Relaxed point defects in AsS (P21/c)

Each is one defect in a periodic cell, named by the atoms that it adds and removes. Nearby atoms may have rearranged, and its site needn't be the most stable one. Unless it was free, the lattice is the bulk crystal's, which may come from another functional.

Ge in place of one S atom (As32GeS31, charge -2), loosely relaxed in r2SCAN+rVV10:
64
Lattice="7.1427 -9.9625 -0.0012 -7.1427 -9.9625 0.0012 6.5984 0 -11.1014" pbc="T T T"
As 11.484 -11.527 -11.086
As 4.444 -11.456 -11.026
S 1.598 -6.32 -10.3
S 8.829 -6.332 -10.334
As 4.946 -14.881 -10.223
S 6.496 -11.562 -10.103
As 4.939 -5.002 -10.139
S 6.397 -1.714 -9.972
S 4.562 -18.164 -9.363
S 10.025 -12.008 -9.426
S 4.556 -8.449 -9.409
S 3.009 -11.898 -9.34
As 6.771 -13.56 -9.078
As 6.725 -3.661 -8.957
As 3.493 -13.888 -8.389
As 3.384 -3.988 -8.411
As -0.648 -8.858 -8.317
As 6.52 -8.841 -8.303
As 3.196 -8.652 -7.599
As 10.366 -8.669 -7.579
S 5.432 -13.547 -7.257
S 6.958 -6.88 -7.291
S 5.288 -3.666 -7.185
As -2.16 -10.284 -6.935
S -0.152 -7.151 -6.938
S 1.222 -11.226 -6.47
As 5.08 -9.974 -6.549
S 3.428 -6.682 -6.515
S 3.561 -16.776 -6.244
S 8.397 -11.074 -6.238
As 1.076 -13.291 -5.572
As 5.49 -6.554 -5.608
As 1.198 -3.276 -5.501
As -1.611 -7.077 -5.204
S 5.512 -8.691 -4.814
As 1.672 -9.938 -4.7
Ge -2.022 -9.506 -4.673
S 3.109 -13.316 -4.626
S 3.212 -3.194 -4.489
As 8.762 -9.865 -4.413
S 6.803 -12.989 -3.892
S -0.359 -12.789 -3.898
S 1.16 -16.301 -3.82
S 1.268 -6.367 -3.838
As 3.438 -11.307 -3.486
As -3.747 -11.192 -3.3
As -0.2 -10.603 -3.276
As 7.154 -11.026 -2.765
As 3.132 -15.968 -2.715
As 3.22 -6.005 -2.714
As -0.166 -16.199 -1.989
As -0.095 -6.223 -2.032
S -3.584 -8.022 -1.761
S 3.655 -8.012 -1.796
S 2.429 -11.47 -1.581
S 1.772 -1.487 -1.486
S 0.064 -18.219 -0.994
S 0.131 -8.234 -1.021
As 1.711 -14.915 -0.883
As 1.788 -4.963 -0.896
S -2.127 -13.55 -0.813
S -2.116 -3.729 -0.764
As 2.2 -8.461 -0.136
As -5.035 -8.445 -0.06

Ge in place of one S atom (As32GeS31), loosely relaxed in r2SCAN+rVV10:
64
Lattice="7.1427 -9.9625 -0.0012 -7.1427 -9.9625 0.0012 6.5984 0 -11.1014" pbc="T T T"
As 4.505 -11.452 -11.047
S 6.622 -11.549 -10.392
S 8.727 -6.519 -10.31
S 1.711 -6.429 -10.267
As 5.017 -14.854 -10.222
As 4.904 -4.85 -10.183
S 6.473 -1.529 -10.143
S 4.486 -18.3 -9.415
S 10.118 -11.764 -9.43
As 6.861 -13.483 -9.265
S 4.477 -8.431 -9.265
As 6.738 -3.506 -9.081
S 3.566 -11.891 -8.939
As 3.257 -14.145 -8.591
As 3.411 -3.775 -8.434
As -0.695 -8.659 -8.317
As 6.432 -8.793 -8.152
As 10.281 -8.582 -7.603
Ge 5.179 -12.879 -7.401
As 3.133 -8.466 -7.433
S 6.92 -6.791 -7.256
S -0.355 -6.664 -7.297
S 5.349 -3.383 -7.29
As -2.085 -9.855 -6.566
S 3.315 -16.588 -6.482
S 1.131 -11.354 -6.394
S 3.44 -6.467 -6.442
S 8.307 -11.254 -6.331
As 4.993 -9.754 -6.284
As 5.366 -16.423 -5.565
As 1.117 -13.485 -5.584
As 1.106 -3.446 -5.571
As 5.516 -6.343 -5.548
S -1.663 -8.61 -4.803
S 3.168 -13.423 -4.66
As 1.591 -10.103 -4.64
As 8.777 -10.033 -4.555
S 5.519 -8.421 -4.614
S 3.151 -3.419 -4.617
S -0.338 -13.129 -3.893
S 6.784 -13.055 -3.905
S 1.221 -16.527 -3.774
S 1.16 -6.554 -3.832
As 3.426 -11.452 -3.583
As -3.709 -11.443 -3.483
As 0.119 -11.185 -2.864
As 7.264 -11.128 -2.837
As 3.195 -16.191 -2.69
As 3.109 -6.223 -2.701
As -0.195 -6.461 -2.013
As -0.102 -16.381 -1.934
S 2.072 -11.619 -1.765
S 3.536 -8.231 -1.776
S -3.537 -8.233 -1.734
S 2.037 -1.649 -1.7
S 0.039 -8.466 -1.001
S 0.134 -18.375 -0.898
As 1.794 -15.085 -0.881
As 1.666 -5.177 -0.889
S -2.273 -13.541 -0.782
S 5.002 -13.545 -0.825
As 2.097 -8.614 -0.086
As 4.975 -11.412 -0.008
As -4.939 -8.546 0.001

Ge in place of one S atom (As32GeS31, charge +2), loosely relaxed in r2SCAN+rVV10:
64
Lattice="7.1427 -9.9625 -0.0012 -7.1427 -9.9625 0.0012 6.5984 0 -11.1014" pbc="T T T"
As 11.599 -11.475 -11.011
As 4.909 -14.963 -10.681
S 1.67 -6.463 -10.352
S 8.722 -6.443 -10.264
S 6.377 -11.613 -10.182
As 4.943 -4.908 -10.145
S 6.499 -1.58 -10.057
S 4.513 -18.223 -9.45
S 3.1 -12.017 -9.352
S 4.553 -8.438 -9.393
S 10.151 -11.826 -9.328
As 6.417 -13.603 -9.192
As 6.781 -3.581 -9.041
As 3.995 -13.907 -8.612
As -0.672 -8.647 -8.361
As 3.488 -3.836 -8.36
As 6.498 -8.909 -8.31
As 3.116 -8.65 -7.661
As 10.307 -8.5 -7.639
S -0.293 -6.692 -7.284
S 6.921 -7.011 -7.196
S 5.429 -3.513 -7.208
As -2.093 -9.849 -6.639
As 4.984 -9.979 -6.549
S 3.372 -6.746 -6.481
S 3.378 -16.553 -6.449
S 8.344 -11.238 -6.439
S 1.356 -11.113 -6.245
Ge 5.159 -12.737 -5.906
As 1.217 -3.432 -5.715
As 5.432 -16.46 -5.553
As 1.393 -13.262 -5.574
As 5.427 -6.649 -5.548
S -1.658 -8.672 -4.832
As 8.83 -9.979 -4.679
S 5.41 -8.809 -4.741
S 3.168 -3.398 -4.644
As 1.507 -9.855 -4.423
S 3.37 -13.079 -4.309
S 6.749 -12.951 -4.042
S 1.222 -16.558 -3.899
S -0.093 -13.158 -3.918
S 1.119 -6.404 -3.814
As -3.735 -11.413 -3.508
As 3.395 -10.988 -3.186
As 7.238 -10.918 -2.935
As 3.183 -16.251 -2.783
As 0.062 -11.176 -2.824
As 3.086 -6.141 -2.687
As -0.122 -16.424 -2.068
As -0.215 -6.397 -1.975
S -3.56 -8.278 -1.809
S 1.913 -1.682 -1.809
S 3.55 -8.143 -1.741
S 1.944 -11.499 -1.561
S -2.242 -13.427 -1.075
S 0.108 -18.418 -1.011
As 1.77 -15.148 -0.99
S 0.064 -8.427 -1.017
As 1.657 -5.124 -0.856
S -2.126 -3.624 -0.768
As -4.972 -8.582 -0.077
As -2.252 -11.414 -0.026
As 2.1 -8.537 -0.039

Ge in place of one S atom (As32GeS31, charge -1, atomic moments summing to 0.5 μB), loosely relaxed in r2SCAN+rVV10:
64
Lattice="7.1427 -9.9625 -0.0012 -7.1427 -9.9625 0.0012 6.5984 0 -11.1014" pbc="T T T"
As 11.498 -11.498 -11.073
As 4.434 -11.512 -11.028
S 8.719 -16.23 -10.315
S 8.806 -6.336 -10.319
As 4.895 -4.953 -10.194
As 4.926 -14.92 -10.146
S 6.482 -11.601 -10.097
S 6.423 -1.645 -10.124
S 10.069 -11.923 -9.384
S 4.557 -8.431 -9.445
S 4.519 -18.273 -9.32
S 2.996 -11.913 -9.337
As 6.742 -3.628 -9.097
As 6.757 -13.582 -9.028
As 3.431 -3.914 -8.397
As 3.464 -13.889 -8.341
As 6.504 -8.854 -8.32
As -0.711 -8.944 -8.225
As 3.175 -8.608 -7.652
As 10.328 -8.631 -7.501
S 6.959 -6.912 -7.279
S 5.4 -3.599 -7.273
S 5.405 -13.523 -7.218
S -0.164 -7.099 -7.025
As -2.232 -10.226 -6.704
As 5.02 -9.967 -6.589
S 3.436 -6.65 -6.544
S 1.175 -11.196 -6.374
S 8.269 -11.194 -6.284
S 3.535 -16.705 -6.249
As 5.486 -6.572 -5.609
As 1.104 -13.3 -5.526
As 1.142 -3.382 -5.502
As -1.579 -6.854 -5.287
S 5.46 -8.718 -4.828
S 3.131 -13.282 -4.571
As 1.598 -9.91 -4.615
Ge -1.642 -9.278 -4.555
S 3.193 -3.276 -4.577
As 8.686 -9.939 -4.519
S -0.391 -12.862 -3.887
S 1.172 -16.379 -3.844
S 6.812 -13.054 -3.821
S 1.285 -6.402 -3.845
As -3.738 -11.256 -3.459
As 3.419 -11.286 -3.449
As -0.018 -10.824 -2.96
As 7.216 -11.09 -2.787
As 3.133 -16 -2.734
As 3.232 -6.041 -2.707
As -0.177 -16.254 -2.033
As -0.09 -6.271 -2.049
S 2.167 -11.433 -1.657
S -3.56 -8.016 -1.739
S 3.676 -8.028 -1.749
S 2.003 -1.475 -1.635
S 0.078 -18.249 -0.98
S 0.153 -8.281 -1.036
As 1.676 -14.93 -0.944
As 1.777 -4.998 -0.911
S -2.137 -13.629 -0.77
S 4.949 -13.637 -0.81
As 2.207 -8.462 -0.095
As -5.02 -8.396 -0.043

Ge in place of one S atom (As32GeS31, charge +1, atomic moments summing to 0.6 μB), loosely relaxed in r2SCAN+rVV10:
64
Lattice="7.1427 -9.9625 -0.0012 -7.1427 -9.9625 0.0012 6.5984 0 -11.1014" pbc="T T T"
As 4.47 -11.561 -11.056
S 6.575 -11.511 -10.285
S 8.755 -6.553 -10.339
S 1.648 -6.417 -10.252
As 4.912 -4.829 -10.195
S 6.484 -1.518 -10.155
As 5.123 -14.88 -9.901
S 4.524 -18.282 -9.472
S 10.141 -11.757 -9.421
S 4.491 -8.406 -9.349
As 6.75 -3.495 -9.095
As 6.863 -13.312 -9.011
S 3.4 -11.906 -9.009
As 3.145 -14.222 -8.474
As 3.448 -3.763 -8.418
As 6.476 -8.742 -8.273
As -0.68 -8.642 -8.328
As 10.285 -8.518 -7.685
As 3.151 -8.497 -7.512
Ge 4.912 -12.788 -7.365
S 6.922 -6.773 -7.289
S -0.342 -6.638 -7.297
S 5.384 -3.37 -7.284
S 3.327 -16.496 -6.576
As -2.124 -9.811 -6.605
As 5.051 -9.797 -6.464
S 1.127 -11.308 -6.369
S 3.441 -6.535 -6.449
S 8.361 -11.238 -6.338
As 5.367 -16.379 -5.584
As 1.132 -13.443 -5.571
As 5.518 -6.444 -5.558
As 1.158 -3.443 -5.603
S -1.745 -8.559 -4.829
S 5.548 -8.57 -4.711
S 3.187 -13.357 -4.624
As 1.568 -10.06 -4.607
As 8.818 -10.028 -4.551
S 3.186 -3.418 -4.628
S 6.798 -13.067 -3.962
S -0.334 -13.124 -3.893
S 1.217 -16.499 -3.775
S 1.143 -6.542 -3.848
As -3.67 -11.446 -3.491
As 3.42 -11.386 -3.53
As 0.102 -11.182 -2.853
As 7.292 -11.158 -2.861
As 3.167 -16.137 -2.655
As 3.109 -6.234 -2.742
As -0.14 -16.401 -1.958
As -0.196 -6.453 -2.017
S 3.536 -8.249 -1.828
S 2.048 -11.625 -1.744
S -3.517 -8.168 -1.701
S 2.068 -1.681 -1.72
S 0.053 -8.472 -1.021
S 0.147 -18.394 -0.935
As 1.714 -15.077 -0.859
As 1.687 -5.195 -0.906
S 5.004 -13.534 -0.843
S -2.151 -13.716 -0.589
As 2.118 -8.65 -0.123
As 4.983 -11.408 -0.019
As -4.94 -8.538 0

Mn in place of one As atom (As31MnS32, charge -3, atomic moments summing to 3.1 μB), relaxed in r2SCAN+rVV10:
64
Lattice="7.1427 -9.9625 -0.0012 -7.1427 -9.9625 0.0012 6.5984 0 -11.1014" pbc="T T T"
As 4.237 -11.469 -11.069
As 11.622 -11.528 -11.046
As 8.631 -8.408 -11.002
S 8.718 -6.228 -10.324
As 5.018 -14.832 -10.1
S 6.277 -11.374 -10.104
As 4.838 -5.021 -10.107
S 6.53 -1.697 -10.106
S 3.56 -8.574 -9.93
S 8.649 -15.921 -9.815
S 4.585 -18.351 -9.503
S 2.823 -11.953 -9.382
S 10.171 -11.854 -9.351
As 6.669 -13.305 -8.986
As 6.732 -3.696 -9.035
As 6.365 -7.897 -8.596
As 3.4 -13.873 -8.365
As -0.573 -8.709 -8.421
As 3.443 -3.891 -8.326
As 2.988 -8.558 -7.771
As 10.372 -8.644 -7.685
As 5.14 -9.662 -7.254
S -0.282 -6.782 -7.262
S 5.257 -13.307 -7.189
S 5.426 -3.487 -7.223
S 7.232 -6.826 -6.855
As -2.001 -9.969 -6.732
S 3.587 -6.517 -6.734
S 3.418 -16.697 -6.47
S 8.292 -11.217 -6.335
S 1.249 -11.332 -6.24
As 5.449 -16.61 -5.517
As 5.464 -6.652 -5.464
As 1.091 -3.386 -5.538
As 1.186 -13.466 -5.419
S 5.303 -8.932 -5.144
S -1.608 -8.841 -4.887
As 8.781 -9.943 -4.594
S 3.147 -3.37 -4.608
As 1.647 -10.046 -4.497
S 3.191 -13.378 -4.403
S 1.267 -6.507 -3.893
S -0.325 -13.076 -3.794
S 6.798 -12.947 -3.848
S 1.243 -16.539 -3.525
As -3.705 -11.361 -3.503
As 3.44 -11.394 -3.352
As 0.105 -11.109 -2.779
As 7.296 -10.984 -2.802
As 3.382 -16.424 -2.683
As 3.223 -6.198 -2.723
As -0.114 -6.352 -2.093
S -3.325 -8.513 -2.044
As -0.142 -16.607 -1.675
S 3.542 -8.138 -1.674
S 2.064 -1.588 -1.718
S 2.004 -11.513 -1.592
S 0.046 -8.299 -0.954
As 1.738 -5.024 -1.027
S -2.187 -3.68 -0.753
S -2.171 -13.631 -0.749
S 0.512 -18.43 -0.625
As 1.493 -14.985 -0.615
Mn -4.418 -7.416 -0.342

Mn in place of one As atom (As31MnS32, charge +3, atomic moments summing to 1.3 μB), relaxed in r2SCAN+rVV10:
64
Lattice="7.1427 -9.9625 -0.0012 -7.1427 -9.9625 0.0012 6.5984 0 -11.1014" pbc="T T T"
As 4.294 -11.564 -10.827
S 8.736 -16.172 -10.358
S 8.667 -6.104 -10.365
As 4.941 -5.064 -10.058
S 6.431 -1.65 -10.081
As 4.885 -14.944 -9.889
S 6.387 -11.573 -9.947
S 10.326 -11.787 -9.482
S 4.521 -8.416 -9.49
S 11.738 -8.768 -9.442
S 2.919 -11.952 -9.075
As 6.731 -3.644 -8.975
As 6.73 -13.542 -8.889
As -0.416 -8.882 -8.725
As 3.305 -3.945 -8.48
As 6.471 -8.659 -8.319
Mn 5.013 -0.811 -8.192
As 3.469 -13.9 -8.076
As 10.305 -9.298 -7.664
As 3.157 -8.415 -7.697
S 6.87 -6.63 -7.362
S 5.167 -3.116 -7.321
S -0.192 -7.323 -7.126
S 5.441 -13.475 -7.028
S 3.418 -6.362 -6.703
As 4.993 -9.7 -6.544
S 8.201 -11.028 -6.164
S -1.364 -10.43 -6.144
S 0.68 -10.979 -6.022
S 3.665 -17.874 -5.942
As 5.421 -6.296 -5.662
As -1.326 -8.14 -5.387
As 1.233 -3.252 -5.449
As 0.912 -13.682 -5.102
S 5.38 -8.395 -4.807
S 3.011 -13.017 -4.714
S 3.267 -3.052 -4.515
As 8.57 -9.794 -4.365
As 1.181 -9.789 -4.159
S 1.269 -16.073 -3.979
S 1.374 -6.368 -3.966
S 6.919 -13.058 -3.737
As 3.228 -11.075 -3.53
S -0.455 -13.074 -3.439
As -3.718 -11.024 -3.435
As 3.195 -15.633 -2.724
As 7.274 -11.127 -2.664
As 3.253 -5.979 -2.731
As 0.034 -11.151 -2.358
As -0.075 -6.255 -2.229
As -0.151 -16.08 -2.109
S -3.444 -7.69 -1.905
S 3.658 -7.925 -1.656
S 2.168 -11.408 -1.557
S -4.998 -11.314 -1.588
S 0.221 -18.114 -1.241
S 0.131 -8.21 -1.08
As 1.695 -4.879 -1.062
As 1.64 -14.78 -0.9
S -2.033 -3.869 -0.808
S -2.253 -13.703 -0.523
As 5.048 -11.671 -0.27
As -4.881 -8.263 -0.253
As 2.128 -8.253 -0.03
